Relaxed point defects in KBiO2 (C2/c)

Each is one defect in a periodic cell, named by the atoms that it adds and removes. Nearby atoms may have rearranged, and its site needn't be the most stable one. Unless it was free, the lattice is the bulk crystal's, which may come from another functional.

One O vacancy (Bi16K16O31), relaxed in r2SCAN:
63
Lattice="-7.8559 -7.9595 0.0285 -7.8559 7.9595 0.0285 22.5157 0 -9.8604" pbc="T T T"
O 19.333 -0.554 -8.767
O 11.446 -0.402 -8.719
O 15.439 3.468 -8.728
Bi 13.979 -3.28 -8.625
K 9.986 -2.944 -8.583
Bi 17.767 0.819 -8.619
K 5.903 0.94 -8.592
Bi 9.832 0.892 -8.611
K 13.83 1.012 -8.605
Bi 13.851 4.814 -8.594
K 9.976 5.065 -8.603
O 8.294 -0.509 -8.464
O 16.184 -0.529 -8.492
O 12.254 3.472 -8.466
O 12.301 -4.594 -8.433
O 5.856 -3.481 -6.259
O 1.931 0.478 -6.257
O 9.753 0.556 -6.29
K 12.169 -1.084 -6.23
O 5.876 4.46 -6.194
K 8.215 -5.034 -6.146
Bi 4.27 -4.834 -6.134
K 4.269 -1.056 -6.113
Bi 0.332 -0.86 -6.129
Bi 8.196 -0.821 -6.145
Bi 4.312 3.113 -6.125
O 2.676 -3.489 -5.997
O -1.23 0.515 -5.983
O 6.602 0.518 -6.019
K 8.201 2.93 -6.044
O 2.711 4.468 -5.976
O 4.154 -4.51 -3.815
O 0.222 -0.533 -3.811
O 8.07 -0.507 -3.829
O 4.16 3.455 -3.764
Bi 2.581 -3.154 -3.664
Bi -1.359 0.822 -3.68
Bi 6.472 0.827 -3.677
K -5.284 1.019 -3.655
K 2.589 1.007 -3.689
Bi 2.597 4.805 -3.694
K -1.378 5.035 -3.689
K -1.356 -2.952 -3.634
O 0.996 -4.503 -3.517
O -2.949 -0.53 -3.547
O 4.913 -0.542 -3.538
O 1.015 3.42 -3.533
O -1.482 0.486 -1.362
Bi -7.041 -4.815 -1.274
O -5.453 -3.467 -1.309
O -9.344 0.538 -1.317
O -5.387 4.492 -1.325
K -3.063 -5.02 -1.192
K 0.873 -1.055 -1.235
K -7.023 -1.043 -1.187
Bi -3.074 -0.854 -1.246
K -3.059 2.935 -1.202
Bi -6.968 3.135 -1.175
O -8.626 -3.475 -1.138
Bi -10.916 -0.823 -1.118
O -4.643 0.507 -1.082
O -12.522 0.534 -1.04
O -8.554 4.485 -1.04
